Relaxed structures from a DFT study of the fcc Ir(111) / 4 atomic planes of rock-salt TiC(001) / fcc Ir(111) junction

They can include metastable forms and reference structures, such as a clean host or a free molecule. Learned potentials proposed many of the starting structures, and made any amorphous part.

The stack (C44Ir151Ti44), relaxed in r2SCAN under constraints:
239
Lattice="9.7608 0 0 2.9785 10.5139 0 0 0 42" pbc="T T F"
Ir 1.593 0.566 6.5
Ir 4.219 1.223 6.5
Ir 6.846 1.88 6.5
Ir 9.472 2.537 6.5
Ir 2.338 3.194 6.5
Ir 4.964 3.851 6.5
Ir 7.59 4.508 6.5
Ir 10.217 5.165 6.5
Ir 3.082 5.823 6.5
Ir 5.709 6.48 6.5
Ir 8.335 7.137 6.5
Ir 10.961 7.794 6.5
Ir 3.827 8.451 6.5
Ir 6.453 9.108 6.5
Ir 9.079 9.765 6.5
Ir 11.706 10.422 6.5
Ir 3.098 0.124 8.719
Ir 5.724 0.781 8.719
Ir 8.35 1.438 8.719
Ir 1.216 2.095 8.719
Ir 3.842 2.752 8.719
Ir 6.469 3.409 8.719
Ir 9.095 4.067 8.719
Ir 1.961 4.724 8.719
Ir 4.587 5.381 8.719
Ir 7.213 6.038 8.719
Ir 9.84 6.695 8.719
Ir 2.705 7.352 8.719
Ir 5.332 8.009 8.719
Ir 7.958 8.666 8.719
Ir 10.584 9.324 8.719
Ir 3.45 9.981 8.719
Ir 7.216 0.342 10.912
Ir 9.842 1.015 10.902
Ir 2.701 1.662 10.892
Ir 5.337 2.315 10.886
Ir 7.98 2.964 10.886
Ir 10.613 3.636 10.882
Ir 3.482 4.284 10.874
Ir 6.109 4.95 10.902
Ir 8.723 5.603 10.933
Ir 11.338 6.257 10.944
Ir 4.205 6.907 10.933
Ir 6.836 7.559 10.942
Ir 12.083 8.88 10.947
Ir 4.944 9.529 10.912
Ir 7.578 10.194 10.914
Ir 9.461 8.22 10.967
Ir 4.997 3.85 13.041
Ir 1.574 0.553 13.057
Ir 4.186 1.207 13.119
Ir 6.816 1.868 13.139
Ir 9.513 2.527 13.132
Ir 2.389 3.192 13.099
Ir 7.596 4.442 13.07
Ir 10.235 5.102 13.117
Ir 3.122 5.78 13.118
Ir 6.411 9.169 13.123
Ir 9.056 9.828 13.122
Ir 11.695 10.492 13.085
Ir 5.744 6.472 13.199
Ir 3.809 8.439 13.206
Ir 8.343 7.107 13.357
Ir 10.974 7.785 13.352
Ir 2.742 0.231 15.288
Ir 5.454 1.115 15.332
Ir 8.186 2.125 15.333
Ir 1.147 3.222 15.329
Ir 3.838 4.183 15.27
Ir 7.251 5.456 15.334
Ir 10.002 6.209 15.408
Ir 3.008 7.011 15.365
Ir 6.517 7.956 15.367
Ir 9.291 8.747 15.42
Ir 12.047 9.52 15.357
C 2.328 0.276 17.234
C 4.245 4.123 17.211
Ti 7.218 0.279 17.339
Ti 0.37 1.227 17.261
C 5.263 1.25 17.297
Ti 3.288 2.196 17.258
C 8.168 2.196 17.304
C 1.31 3.145 17.297
Ti 6.214 3.16 17.254
Ti 9.122 4.113 17.316
C 7.186 5.075 17.27
Ti 5.241 6.035 17.276
C 3.297 6.964 17.317
C 6.246 7.954 17.322
Ti 4.307 8.883 17.294
C 12.128 9.832 17.306
Ti 2.263 5.065 17.354
C 10.11 6.016 17.372
Ti 8.193 7 17.393
Ti 11.114 7.916 17.392
C 9.196 8.897 17.382
Ti 7.281 9.849 17.365
Ti 2.306 0.288 19.423
C 7.198 0.293 19.439
C 0.363 1.234 19.403
Ti 5.241 1.258 19.431
C 3.286 2.2 19.392
Ti 8.17 2.199 19.42
Ti 1.332 3.14 19.424
C 6.211 3.163 19.385
Ti 4.263 4.11 19.415
C 9.14 4.107 19.426
C 2.314 5.058 19.432
Ti 7.188 5.07 19.434
C 5.247 6.02 19.406
Ti 3.314 6.975 19.438
C 4.302 8.891 19.419
C 7.235 9.854 19.445
Ti 10.119 6.015 19.482
C 8.179 6.979 19.476
Ti 6.237 7.936 19.461
C 11.129 7.933 19.495
Ti 9.181 8.899 19.474
Ti 12.129 9.847 19.452
Ti 3.287 2.2 21.549
C 2.306 0.291 21.574
Ti 7.203 0.297 21.583
Ti 0.357 1.236 21.566
C 5.239 1.255 21.588
C 8.171 2.199 21.589
C 1.333 3.15 21.585
Ti 6.215 3.155 21.551
C 4.265 4.103 21.572
Ti 9.147 4.111 21.571
Ti 2.306 5.057 21.58
C 7.196 5.061 21.577
Ti 5.256 6.012 21.566
C 3.297 6.979 21.59
Ti 8.184 6.977 21.612
C 6.238 7.936 21.614
Ti 11.127 7.935 21.564
Ti 4.297 8.892 21.601
C 9.191 8.891 21.608
C 12.115 9.832 21.644
Ti 7.224 9.859 21.581
C 10.134 6.034 21.651
Ti 3.348 6.911 23.636
Ti 2.329 0.315 23.669
C 7.205 0.326 23.734
Ti 5.246 1.284 23.697
C 10.111 1.251 23.718
C 3.288 2.199 23.727
Ti 8.18 2.211 23.682
Ti 1.326 3.142 23.678
C 6.217 3.156 23.719
Ti 4.26 4.073 23.688
C 9.155 4.101 23.712
C 2.303 5.03 23.718
Ti 7.176 5.039 23.663
C 5.221 5.996 23.712
Ti 6.239 7.932 23.732
Ti 9.134 8.953 23.65
C 7.259 9.872 23.728
Ti 10.116 6.014 23.801
C 8.137 6.96 23.771
C 4.344 8.908 23.773
Ti 12.131 9.85 23.801
C 11.122 7.934 24.138
Ir 7.229 0.443 25.719
Ir 0.352 1.218 25.698
Ir 3.127 2.048 25.703
Ir 6.39 3.321 25.698
Ir 9.166 4.14 25.693
Ir 2.268 4.904 25.707
Ir 4.964 5.821 25.704
Ir 7.739 6.61 25.727
Ir 4.741 9.263 25.733
Ir 7.509 10.048 25.717
Ir 2.622 7.659 25.891
Ir 9.875 8.204 25.902
Ir 1.756 0.702 27.844
Ir 7.772 4.645 27.837
Ir 8.874 0.082 27.887
Ir 4.384 1.353 27.909
Ir 6.985 2.026 27.911
Ir 9.64 2.685 27.89
Ir 2.525 3.352 27.911
Ir 5.143 4.015 27.899
Ir 10.411 5.255 27.876
Ir 3.285 5.964 27.896
Ir 5.947 6.622 27.946
Ir 9.194 9.891 27.912
Ir 8.533 7.279 28.039
Ir 3.93 8.569 28.038
Ir 6.532 9.209 27.959
Ir 11.127 7.924 28.128
Ir 10.018 1.146 30.149
Ir 2.883 1.8 30.141
Ir 5.503 2.458 30.128
Ir 8.131 3.114 30.131
Ir 10.756 3.766 30.139
Ir 6.25 5.088 30.145
Ir 8.882 5.733 30.15
Ir 7.383 0.495 30.156
Ir 3.624 4.423 30.154
Ir 11.514 6.382 30.175
Ir 4.391 7.057 30.173
Ir 7.012 7.728 30.178
Ir 9.623 8.397 30.211
Ir 12.24 9.06 30.193
Ir 5.107 9.7 30.172
Ir 7.723 10.347 30.159
Ir 3.257 0.274 32.355
Ir 5.884 0.931 32.355
Ir 8.51 1.588 32.355
Ir 1.375 2.245 32.355
Ir 4.002 2.902 32.355
Ir 6.628 3.56 32.355
Ir 9.255 4.217 32.355
Ir 2.12 4.874 32.355
Ir 4.746 5.531 32.355
Ir 7.373 6.188 32.355
Ir 9.999 6.845 32.355
Ir 2.865 7.502 32.355
Ir 5.491 8.159 32.355
Ir 8.117 8.817 32.355
Ir 10.744 9.474 32.355
Ir 3.609 10.131 32.355
Ir 8.887 0.059 34.574
Ir 1.752 0.716 34.574
Ir 4.379 1.373 34.574
Ir 7.005 2.03 34.574
Ir 9.632 2.687 34.574
Ir 2.497 3.344 34.574
Ir 5.123 4.001 34.574
Ir 7.75 4.659 34.574
Ir 10.376 5.316 34.574
Ir 3.242 5.973 34.574
Ir 5.868 6.63 34.574
Ir 8.494 7.287 34.574
Ir 11.121 7.944 34.574
Ir 3.986 8.601 34.574
Ir 6.613 9.258 34.574
Ir 9.239 9.915 34.574

The stack (C44Ir150Ti44), relaxed in r2SCAN under constraints:
238
Lattice="9.7608 0 0 2.9785 10.5139 0 0 0 42" pbc="T T F"
Ir 8.03 0.084 6.5
Ir 0.896 0.741 6.5
Ir 3.522 1.398 6.5
Ir 6.149 2.056 6.5
Ir 8.775 2.713 6.5
Ir 1.641 3.37 6.5
Ir 4.267 4.027 6.5
Ir 6.893 4.684 6.5
Ir 9.52 5.341 6.5
Ir 2.385 5.998 6.5
Ir 5.012 6.655 6.5
Ir 7.638 7.313 6.5
Ir 10.264 7.97 6.5
Ir 3.13 8.627 6.5
Ir 5.756 9.284 6.5
Ir 8.383 9.941 6.5
Ir 2.401 0.3 8.719
Ir 5.027 0.957 8.719
Ir 7.653 1.614 8.719
Ir 10.28 2.271 8.719
Ir 3.145 2.928 8.719
Ir 5.772 3.585 8.719
Ir 8.398 4.242 8.719
Ir 11.024 4.899 8.719
Ir 3.89 5.556 8.719
Ir 6.516 6.214 8.719
Ir 9.143 6.871 8.719
Ir 11.769 7.528 8.719
Ir 4.635 8.185 8.719
Ir 7.261 8.842 8.719
Ir 9.887 9.499 8.719
Ir 12.514 10.156 8.719
Ir 6.525 0.518 10.943
Ir 9.154 1.168 10.933
Ir 2.024 1.821 10.941
Ir 7.27 3.141 10.946
Ir 9.893 3.791 10.911
Ir 2.766 4.457 10.913
Ir 5.382 5.118 10.912
Ir 8.009 5.792 10.902
Ir 10.627 6.438 10.892
Ir 3.503 7.093 10.885
Ir 6.147 7.741 10.886
Ir 8.779 8.412 10.883
Ir 11.409 9.059 10.875
Ir 4.275 9.725 10.903
Ir 6.889 10.378 10.934
Ir 4.649 2.482 10.968
Ir 3.162 8.625 13.045
Ir 8.071 0.042 13.117
Ir 1.599 3.431 13.122
Ir 4.243 4.09 13.121
Ir 6.882 4.755 13.079
Ir 9.5 5.326 13.058
Ir 2.354 5.983 13.117
Ir 4.982 6.643 13.139
Ir 7.681 7.302 13.133
Ir 10.317 7.967 13.103
Ir 5.762 9.217 13.076
Ir 8.401 9.878 13.118
Ir 0.932 0.733 13.2
Ir 8.759 2.7 13.205
Ir 3.53 1.369 13.355
Ir 6.16 2.047 13.354
Ir 7.223 3.777 15.343
Ir 10.68 5.017 15.281
Ir 3.617 5.909 15.335
Ir 6.341 6.941 15.333
Ir 9.066 8.027 15.327
Ir 11.765 8.969 15.275
Ir 5.413 10.232 15.342
Ir 5.187 0.473 15.409
Ir 7.952 1.272 15.362
Ir 1.705 2.219 15.366
Ir 4.476 3.011 15.418
C 10.254 5.066 17.22
C 12.171 8.91 17.22
Ti 0.425 0.304 17.286
C 8.243 1.234 17.313
C 1.432 2.224 17.317
Ti 9.252 3.153 17.278
C 7.31 4.107 17.282
Ti 5.378 5.068 17.335
C 3.428 6.04 17.303
Ti 8.294 6.021 17.256
C 6.33 6.987 17.304
Ti 11.217 6.988 17.262
Ti 4.377 7.949 17.267
C 9.236 7.936 17.294
Ti 7.284 8.903 17.33
C 5.348 9.861 17.283
C 5.294 0.289 17.375
Ti 3.377 1.27 17.395
Ti 6.295 2.185 17.392
C 4.379 3.168 17.38
Ti 2.469 4.121 17.365
Ti 10.19 9.853 17.363
C 0.432 0.288 19.412
Ti 1.421 2.204 19.448
C 9.245 3.162 19.392
C 2.421 4.126 19.437
Ti 7.305 4.119 19.434
C 5.356 5.083 19.432
Ti 10.237 5.079 19.413
Ti 3.406 6.048 19.438
C 8.29 6.028 19.382
Ti 6.331 6.992 19.425
C 11.217 6.99 19.397
Ti 9.263 7.934 19.433
C 4.376 7.951 19.408
C 7.304 8.896 19.434
Ti 12.192 8.895 19.433
C 10.242 9.845 19.438
Ti 5.305 0.291 19.491
C 3.362 1.25 19.483
Ti 8.252 1.243 19.451
C 6.307 2.203 19.47
Ti 4.366 3.168 19.488
Ti 5.349 9.854 19.456
Ti 9.233 3.159 21.537
C 10.236 5.077 21.542
Ti 8.293 6.036 21.534
Ti 0.432 0.279 21.587
C 5.309 0.299 21.644
Ti 3.362 1.247 21.612
C 8.243 1.244 21.593
C 1.417 2.2 21.589
Ti 6.294 2.208 21.591
C 4.354 3.165 21.634
Ti 2.417 4.123 21.577
C 7.292 4.123 21.555
Ti 5.347 5.084 21.574
C 3.406 6.039 21.613
C 6.335 6.996 21.587
Ti 11.228 6.986 21.569
Ti 4.385 7.945 21.592
C 9.274 7.944 21.591
Ti 7.314 8.907 21.592
C 12.201 8.889 21.618
Ti 10.246 9.849 21.601
C 5.36 9.85 21.628
C 9.219 3.158 23.645
Ti 7.304 4.141 23.633
Ti 10.221 5.057 23.63
C 0.41 0.287 23.723
Ti 8.221 1.259 23.69
Ti 1.369 2.206 23.66
C 6.288 2.22 23.742
Ti 4.347 3.174 23.747
C 2.406 4.102 23.708
C 5.356 5.093 23.712
Ti 3.412 6.023 23.739
C 8.304 6.038 23.65
Ti 6.387 6.988 23.662
C 11.229 6.979 23.742
Ti 9.293 7.938 23.695
C 7.341 8.904 23.731
C 10.247 9.854 23.721
Ti 5.304 0.306 23.769
C 3.345 1.261 23.805
C 4.406 7.93 23.805
Ti 12.2 8.892 23.759
Ti 5.36 9.853 23.763
Ir 9.123 3.316 25.608
Ir 8.412 5.853 25.616
Ir 0.22 0.418 25.69
Ir 2.918 1.31 25.744
Ir 6.376 2.549 25.682
Ir 2.133 4.107 25.66
Ir 5.647 5.054 25.663
Ir 11.164 6.608 25.683
Ir 4.812 7.872 25.75
Ir 7.511 8.814 25.698
Ir 10.236 9.9 25.692
Ir 7.438 4.28 27.671
Ir 10.068 4.958 27.67
Ir 4.84 3.627 27.82
Ir 2.906 5.594 27.825
Ir 1.484 0.343 27.909
Ir 6.717 1.572 27.946
Ir 9.355 2.236 27.904
Ir 2.239 2.896 27.904
Ir 5.528 6.285 27.908
Ir 8.176 6.962 27.907
Ir 10.815 7.623 27.95
Ir 6.26 8.873 27.923
Ir 8.897 9.538 27.892
Ir 11.596 10.197 27.886
Ir 4.098 1.001 27.967
Ir 3.654 8.216 27.981
Ir 5.59 0.535 30.124
Ir 8.216 1.209 30.114
Ir 1.072 1.87 30.112
Ir 3.706 2.536 30.114
Ir 6.328 3.186 30.079
Ir 8.95 3.845 30.057
Ir 1.814 4.506 30.084
Ir 4.445 5.158 30.092
Ir 7.073 5.809 30.082
Ir 9.688 6.463 30.091
Ir 2.541 7.116 30.122
Ir 7.798 8.429 30.142
Ir 10.43 9.1 30.139
Ir 3.313 9.748 30.14
Ir 5.95 10.402 30.134
Ir 5.168 7.782 30.15
Ir 7.082 0.113 32.306
Ir 9.708 0.77 32.306
Ir 2.574 1.427 32.306
Ir 5.2 2.084 32.306
Ir 7.827 2.741 32.306
Ir 10.453 3.399 32.306
Ir 3.319 4.056 32.306
Ir 5.945 4.713 32.306
Ir 8.571 5.37 32.306
Ir 11.198 6.027 32.306
Ir 4.063 6.684 32.306
Ir 6.69 7.341 32.306
Ir 9.316 7.998 32.306
Ir 11.942 8.656 32.306
Ir 4.808 9.313 32.306
Ir 7.434 9.97 32.306
Ir 1.452 0.328 34.525
Ir 4.079 0.985 34.525
Ir 6.705 1.643 34.525
Ir 9.331 2.3 34.525
Ir 2.197 2.957 34.525
Ir 4.823 3.614 34.525
Ir 7.45 4.271 34.525
Ir 10.076 4.928 34.525
Ir 2.942 5.585 34.525
Ir 5.568 6.242 34.525
Ir 8.194 6.9 34.525
Ir 10.821 7.557 34.525
Ir 3.686 8.214 34.525
Ir 6.313 8.871 34.525
Ir 8.939 9.528 34.525
Ir 11.565 10.185 34.525

The stack (C44Ir150Ti44), relaxed in r2SCAN under constraints:
238
Lattice="9.7608 0 0 2.9785 10.5139 0 0 0 42" pbc="T T F"
Ir 1.64 0.499 6.5
Ir 4.267 1.156 6.5
Ir 6.893 1.813 6.5
Ir 9.519 2.47 6.5
Ir 2.385 3.127 6.5
Ir 5.011 3.784 6.5
Ir 7.638 4.441 6.5
Ir 10.264 5.098 6.5
Ir 3.13 5.756 6.5
Ir 5.756 6.413 6.5
Ir 8.382 7.07 6.5
Ir 11.009 7.727 6.5
Ir 3.874 8.384 6.5
Ir 6.501 9.041 6.5
Ir 9.127 9.698 6.5
Ir 11.753 10.355 6.5
Ir 3.145 0.057 8.719
Ir 5.771 0.714 8.719
Ir 8.398 1.371 8.719
Ir 1.263 2.028 8.719
Ir 3.89 2.685 8.719
Ir 6.516 3.342 8.719
Ir 9.142 4 8.719
Ir 2.008 4.657 8.719
Ir 4.634 5.314 8.719
Ir 7.261 5.971 8.719
Ir 9.887 6.628 8.719
Ir 2.753 7.285 8.719
Ir 5.379 7.942 8.719
Ir 8.005 8.599 8.719
Ir 10.632 9.257 8.719
Ir 3.497 9.914 8.719
Ir 7.275 0.27 10.927
Ir 9.909 0.924 10.916
Ir 2.783 1.58 10.904
Ir 5.412 2.253 10.888
Ir 8.035 2.922 10.889
Ir 10.642 3.596 10.889
Ir 3.497 4.223 10.901
Ir 6.125 4.876 10.904
Ir 8.755 5.529 10.911
Ir 11.396 6.189 10.926
Ir 4.258 6.839 10.928
Ir 6.884 7.492 10.926
Ir 9.511 8.15 10.934
Ir 12.133 8.811 10.939
Ir 4.995 9.468 10.925
Ir 7.624 10.128 10.918
Ir 9.573 2.466 13.025
Ir 2.316 3.087 13.027
Ir 4.337 1.151 13.129
Ir 6.955 1.818 13.079
Ir 4.947 3.72 13.083
Ir 7.575 4.393 13.147
Ir 5.753 6.409 13.148
Ir 8.369 7.059 13.137
Ir 1.705 0.483 13.2
Ir 10.219 5.075 13.181
Ir 3.131 5.738 13.221
Ir 11.008 7.726 13.161
Ir 3.891 8.401 13.161
Ir 6.52 9.053 13.15
Ir 9.144 9.682 13.197
Ir 11.783 10.35 13.224
Ir 3.399 0.215 15.321
Ir 6.115 1.051 15.324
Ir 8.756 1.902 15.273
Ir 3.165 3.724 15.254
Ir 5.813 4.581 15.303
Ir 8.553 5.408 15.311
Ir 11.41 6.183 15.339
Ir 4.464 7.046 15.347
Ir 3.501 9.927 15.344
Ir 7.604 8.19 15.367
Ir 10.462 9.086 15.373
C 9.386 2.328 17.143
C 2.586 3.311 17.138
Ti 1.575 1.369 17.216
Ti 10.396 4.265 17.218
C 3.507 0.415 17.283
C 6.428 1.36 17.275
Ti 4.525 2.338 17.253
Ti 7.449 3.305 17.251
C 5.546 4.289 17.262
C 8.466 5.231 17.274
Ti 3.589 5.26 17.347
Ti 6.522 6.213 17.344
C 11.383 6.178 17.317
C 4.552 7.137 17.325
C 7.483 8.079 17.346
Ti 5.518 9.009 17.343
C 3.567 9.966 17.315
Ti 8.388 0.371 17.35
Ti 9.45 7.137 17.362
Ti 2.596 8.071 17.368
C 10.41 9.009 17.359
Ti 8.444 9.948 17.367
C 1.584 1.398 19.35
Ti 3.527 0.435 19.414
C 8.415 0.427 19.426
Ti 6.463 1.386 19.407
C 4.515 2.348 19.369
Ti 9.4 2.344 19.378
Ti 2.575 3.302 19.38
C 7.461 3.296 19.373
C 10.392 4.246 19.362
Ti 5.515 4.258 19.409
C 3.561 5.212 19.429
Ti 8.451 5.207 19.421
C 6.499 6.168 19.437
C 5.529 9.032 19.435
Ti 3.582 9.989 19.442
C 8.461 9.983 19.449
Ti 11.375 6.159 19.459
Ti 4.548 7.125 19.477
C 9.433 7.115 19.46
C 2.599 8.072 19.464
Ti 7.48 8.075 19.479
Ti 10.41 9.024 19.486
C 3.541 0.436 21.549
Ti 1.591 1.395 21.513
Ti 4.522 2.344 21.519
C 9.403 2.346 21.534
C 2.569 3.303 21.538
Ti 7.454 3.293 21.521
Ti 10.387 4.259 21.54
Ti 8.42 0.43 21.556
C 6.472 1.386 21.562
C 5.503 4.251 21.559
Ti 3.55 5.212 21.577
C 8.441 5.206 21.569
Ti 6.487 6.161 21.59
C 11.37 6.172 21.637
C 4.54 7.123 21.625
Ti 9.426 7.117 21.618
Ti 2.601 8.074 21.62
C 7.486 8.07 21.629
Ti 5.538 9.033 21.591
C 10.418 9.02 21.649
C 3.586 9.991 21.572
Ti 8.474 9.984 21.584
Ti 3.558 0.472 23.633
C 1.592 1.409 23.641
C 4.519 2.34 23.648
Ti 9.405 2.347 23.63
Ti 2.551 3.281 23.637
Ti 3.614 10.048 23.648
C 8.434 0.452 23.683
Ti 6.484 1.409 23.654
C 7.449 3.281 23.671
Ti 5.48 4.206 23.654
C 10.379 4.24 23.682
C 3.535 5.188 23.724
Ti 8.412 5.158 23.651
C 6.455 6.13 23.736
Ti 4.552 7.114 23.747
Ti 7.476 8.081 23.745
C 5.574 9.059 23.723
C 8.494 10.003 23.715
Ti 11.365 6.152 23.78
Ti 10.426 9.05 23.783
C 9.415 7.108 23.861
C 2.615 8.09 23.856
Ir 1.539 1.331 25.626
Ir 4.414 2.245 25.628
Ir 7.532 3.369 25.65
Ir 8.497 0.488 25.654
Ir 10.349 4.232 25.66
Ir 3.448 5.006 25.687
Ir 6.186 5.836 25.694
Ir 8.833 6.694 25.744
Ir 3.241 8.518 25.726
Ir 5.883 9.367 25.674
Ir 8.599 10.203 25.677
Ir 0.213 0.064 27.773
Ir 2.85 0.73 27.805
Ir 5.475 1.36 27.847
Ir 8.105 2.013 27.835
Ir 0.989 2.688 27.836
Ir 6.242 4.004 27.848
Ir 8.866 4.676 27.776
Ir 1.778 5.339 27.816
Ir 10.291 9.931 27.797
Ir 3.626 3.354 27.861
Ir 4.422 6.021 27.851
Ir 7.05 6.694 27.915
Ir 5.041 8.595 27.917
Ir 7.66 9.263 27.866
Ir 9.68 7.326 27.971
Ir 2.424 7.948 27.972
Ir 4.372 0.286 30.079
Ir 7.002 0.946 30.072
Ir 9.624 1.603 30.058
Ir 2.485 2.265 30.063
Ir 5.112 2.922 30.071
Ir 7.739 3.574 30.068
Ir 10.361 4.226 30.071
Ir 3.241 4.885 30.086
Ir 5.872 5.538 30.092
Ir 8.499 6.191 30.096
Ir 11.116 6.819 30.107
Ir 3.961 7.492 30.107
Ir 6.585 8.161 30.108
Ir 9.213 8.834 30.092
Ir 11.848 9.49 30.081
Ir 4.721 10.144 30.07
Ir 8.499 0.5 32.277
Ir 1.365 1.157 32.277
Ir 3.991 1.815 32.277
Ir 6.617 2.472 32.277
Ir 9.244 3.129 32.277
Ir 2.109 3.786 32.277
Ir 4.736 4.443 32.277
Ir 7.362 5.1 32.277
Ir 9.988 5.757 32.277
Ir 2.854 6.414 32.277
Ir 5.48 7.072 32.277
Ir 8.107 7.729 32.277
Ir 10.733 8.386 32.277
Ir 3.599 9.043 32.277
Ir 6.225 9.7 32.277
Ir 8.851 10.357 32.277
Ir 0.243 0.059 34.496
Ir 2.87 0.716 34.496
Ir 5.496 1.373 34.496
Ir 8.122 2.03 34.496
Ir 0.988 2.687 34.496
Ir 3.614 3.344 34.496
Ir 6.241 4.001 34.496
Ir 8.867 4.658 34.496
Ir 1.732 5.316 34.496
Ir 4.359 5.973 34.496
Ir 6.985 6.63 34.496
Ir 9.611 7.287 34.496
Ir 2.477 7.944 34.496
Ir 5.103 8.601 34.496
Ir 7.73 9.258 34.496
Ir 10.356 9.915 34.496
